Relaxed structures: Fd-3m LaRu2(100) on Fm-3m NaCl(100)

1 cell of LaRu2(100) on 2 of NaCl(100), with [01-1] along [001]; the film is strained by +2.5% and +2.5% in the plane and −5.2% along its normal. The learned potential PET-MAD placed the film on the substrate, for up to three pairs of terminations. DFT then relaxed up to 6 Å on each side of the interface, with the rest of the substrate held and the rest of the film rigid, and the same atoms of each slab alone.

The interface (14 Cl, 7 La, 14 Na and 14 Ru atoms), relaxed in r2SCAN+rVV10:
49
Lattice="3.9255 3.9255 0 -3.9255 3.9255 0 0 0 44.8" pbc="T T F"
Cl -1.96 1.96 6.754
Cl -1.96 5.886 6.754
Na -3.922 3.925 6.86
Na 0.003 3.925 6.86
Na -1.952 1.968 9.568
Cl -3.923 3.925 9.6
Cl 0.002 3.925 9.6
Na -1.952 5.893 9.568
Na 0 0 12.367
Cl -1.963 1.963 12.367
Cl 1.963 1.963 12.367
Na 0 3.926 12.367
Cl 0 0 15.142
Na -1.963 1.963 15.142
Na 1.963 1.963 15.142
Cl 0 3.926 15.142
Na 0 0 17.918
Cl -1.963 1.963 17.918
Cl 1.963 1.963 17.918
Na 0 3.926 17.918
Na -1.949 1.955 20.648
Na 1.948 1.982 20.667
Cl -3.913 3.917 20.728
Cl -0.014 3.945 20.736
Cl -1.92 1.935 23.392
Cl 1.911 2.026 23.434
Na -3.863 3.875 23.634
Na -0.086 4.027 23.653
Ru -1.663 1.691 25.845
La 1.627 2.311 26.391
Ru -1.154 3.363 27.418
Ru 0.575 5.104 27.398
La -0.22 0.222 28.286
Ru 0.762 3.147 29.221
Ru -1.315 5.238 29.289
La 1.75 6.083 30.161
Ru 0.752 1.133 31.085
Ru 2.758 3.18 31.091
La -0.21 4.112 31.962
Ru 2.704 5.112 32.928
Ru 0.798 7.046 32.919
La 1.738 2.149 33.811
Ru -1.223 3.125 34.841
Ru 0.914 5.251 34.798
La 3.704 4.119 35.783
Ru 0.698 3.32 36.606
Ru -1.019 5.028 36.602
La -2.056 2.284 37.8
Ru 1.101 1.503 38.049

The strained slab of Fd-3m LaRu2(100) alone (7 La and 14 Ru atoms), relaxed in r2SCAN+rVV10:
21
Lattice="3.9255 3.9255 0 -3.9255 3.9255 0 0 0 25.6" pbc="T T F"
Ru -1.574 1.618 6.738
La 1.65 2.308 7.076
Ru -1.122 3.368 8.225
Ru 0.588 5.09 8.211
La -0.219 0.239 9.06
Ru 0.791 3.137 9.983
Ru -1.325 5.267 10.06
La -2.179 2.184 10.956
Ru 0.75 1.16 11.879
Ru 2.757 3.206 11.884
La -0.211 4.139 12.756
Ru -3.129 3.147 13.713
Ru 2.702 5.138 13.722
La 1.737 2.175 14.605
Ru -1.224 3.151 15.635
Ru 0.913 5.278 15.592
La 3.702 4.145 16.577
Ru 0.697 3.346 17.4
Ru -1.021 5.055 17.396
La -2.057 2.311 18.594
Ru 1.099 1.529 18.843

The interface (14 Cl, 7 La, 14 Na and 14 Ru atoms), relaxed in r2SCAN+rVV10:
49
Lattice="3.9255 3.9255 0 -3.9255 3.9255 0 0 0 44.8" pbc="T T F"
Cl -1.96 1.96 6.939
Cl -1.96 5.886 6.939
Na -3.922 3.925 7.045
Na 0.003 3.925 7.045
Na -1.952 1.968 9.753
Cl -3.923 3.925 9.784
Cl 0.002 3.925 9.784
Na -1.952 5.893 9.753
Na 0 0 12.551
Cl -1.963 1.963 12.551
Cl 1.963 1.963 12.551
Na 0 3.926 12.551
Cl 0 0 15.327
Na -1.963 1.963 15.327
Na 1.963 1.963 15.327
Cl 0 3.926 15.327
Na 0 0 18.103
Cl -1.963 1.963 18.103
Cl 1.963 1.963 18.103
Na 0 3.926 18.103
Na -1.95 1.973 20.86
Cl 0.013 3.937 20.922
Na -1.995 5.855 20.886
Cl -0.03 7.819 20.868
Cl -1.899 2.021 23.602
Cl -2.067 5.782 23.661
Na -0.087 7.758 23.652
Na 0.093 4.017 23.828
Ru -2.332 5.505 26.267
La -1.66 2.252 26.612
Ru -0.269 7.566 26.622
Ru 1.235 3.411 27.832
Ru -0.5 5.139 27.832
La -3.51 4.328 28.973
Ru -0.688 3.231 29.694
Ru 1.436 5.348 29.732
La -1.586 6.251 30.653
Ru -0.597 1.308 31.652
Ru -2.616 3.3 31.661
La 0.358 4.263 32.514
Ru -2.542 5.296 33.424
Ru -0.661 7.164 33.42
La -1.604 2.303 34.267
Ru 1.356 3.268 35.372
Ru -0.63 5.259 35.372
La -3.564 4.268 36.074
Ru -0.727 3.17 36.929
Ru 1.454 5.37 36.925
La -1.595 6.229 37.903

The strained slab of Fd-3m LaRu2(100) alone (7 La and 14 Ru atoms), relaxed in r2SCAN+rVV10:
21
Lattice="3.9255 3.9255 0 -3.9255 3.9255 0 0 0 25.6" pbc="T T F"
La -1.711 2.157 7.028
Ru 3.234 3.835 7.091
Ru 1.404 1.573 7.214
Ru -0.539 5.301 8.46
Ru 1.017 3.498 8.605
La -3.551 4.279 9.568
Ru -0.678 3.182 10.395
Ru 1.469 5.341 10.436
La -1.593 6.19 11.353
Ru -0.634 1.271 12.354
Ru -2.654 3.263 12.363
La 0.321 4.226 13.216
Ru -2.579 5.259 14.126
Ru -0.698 7.127 14.122
La -1.641 2.266 14.969
Ru 1.319 3.231 16.075
Ru -0.667 5.222 16.075
La -3.601 4.231 16.777
Ru -0.764 3.133 17.631
Ru 1.417 5.333 17.628
La -1.632 6.192 18.606

The interface (14 Cl, 7 La, 14 Na and 14 Ru atoms), relaxed in r2SCAN+rVV10:
49
Lattice="3.9255 3.9255 0 -3.9255 3.9255 0 0 0 44.8" pbc="T T F"
Cl -1.96 1.96 6.957
Cl -1.96 5.886 6.957
Na -3.922 3.925 7.063
Na 0.003 3.925 7.063
Na -1.952 1.968 9.771
Cl -3.923 3.925 9.803
Cl 0.002 3.925 9.803
Na -1.952 5.893 9.771
Na 0 0 12.57
Cl -1.963 1.963 12.57
Cl 1.963 1.963 12.57
Na 0 3.926 12.57
Cl 0 0 15.345
Na -1.963 1.963 15.345
Na 1.963 1.963 15.345
Cl 0 3.926 15.345
Na 0 0 18.121
Cl -1.963 1.963 18.121
Cl 1.963 1.963 18.121
Na 0 3.926 18.121
Cl 3.881 3.941 20.838
Na -1.987 2.009 20.899
Cl 0.027 3.916 20.962
Na -1.958 5.846 20.975
Na 3.71 4.018 23.424
Cl -2.048 2.119 23.721
Cl -1.945 5.747 23.903
Na 0.27 3.889 24.516
La -2.69 3.313 26.461
Ru -0.509 3.088 27.74
Ru 1.36 4.89 27.778
La -1.519 6.097 28.473
Ru -0.456 1.053 29.295
Ru -2.523 3.157 29.518
La 0.423 4.075 30.41
Ru -2.509 5.034 31.276
Ru -0.588 6.983 31.295
La -1.556 2.053 32.141
Ru 1.358 3.053 33.107
Ru -0.548 4.987 33.097
La -3.515 4.017 34.04
Ru -0.546 3.052 34.945
Ru 1.377 4.994 34.945
La -1.545 5.985 35.755
Ru -0.685 1.206 36.923
Ru -2.398 2.908 36.919
La 0.416 4.025 38.149
Ru -2.459 5.07 38.189
Ru -0.623 6.896 38.191

The strained slab of Fd-3m LaRu2(100) alone (7 La and 14 Ru atoms), relaxed in r2SCAN+rVV10:
21
Lattice="3.9255 3.9255 0 -3.9255 3.9255 0 0 0 25.6" pbc="T T F"
La 0.051 1.245 6.84
Ru -0.081 3.429 8.169
Ru 1.794 5.301 8.174
La -1.025 6.246 8.886
Ru -2.126 3.424 9.725
Ru 0.004 1.289 9.851
La 0.964 4.25 10.812
Ru -1.942 5.235 11.696
Ru -0.014 7.165 11.687
La -0.989 2.271 12.553
Ru 1.925 3.271 13.519
Ru 0.019 5.204 13.509
La -2.948 4.235 14.452
Ru 0.022 3.27 15.358
Ru 1.944 5.212 15.357
La -0.978 6.202 16.167
Ru -0.118 1.424 17.335
Ru -1.831 3.125 17.331
La 0.984 4.243 18.561
Ru -1.892 5.288 18.601
Ru -0.056 7.114 18.604
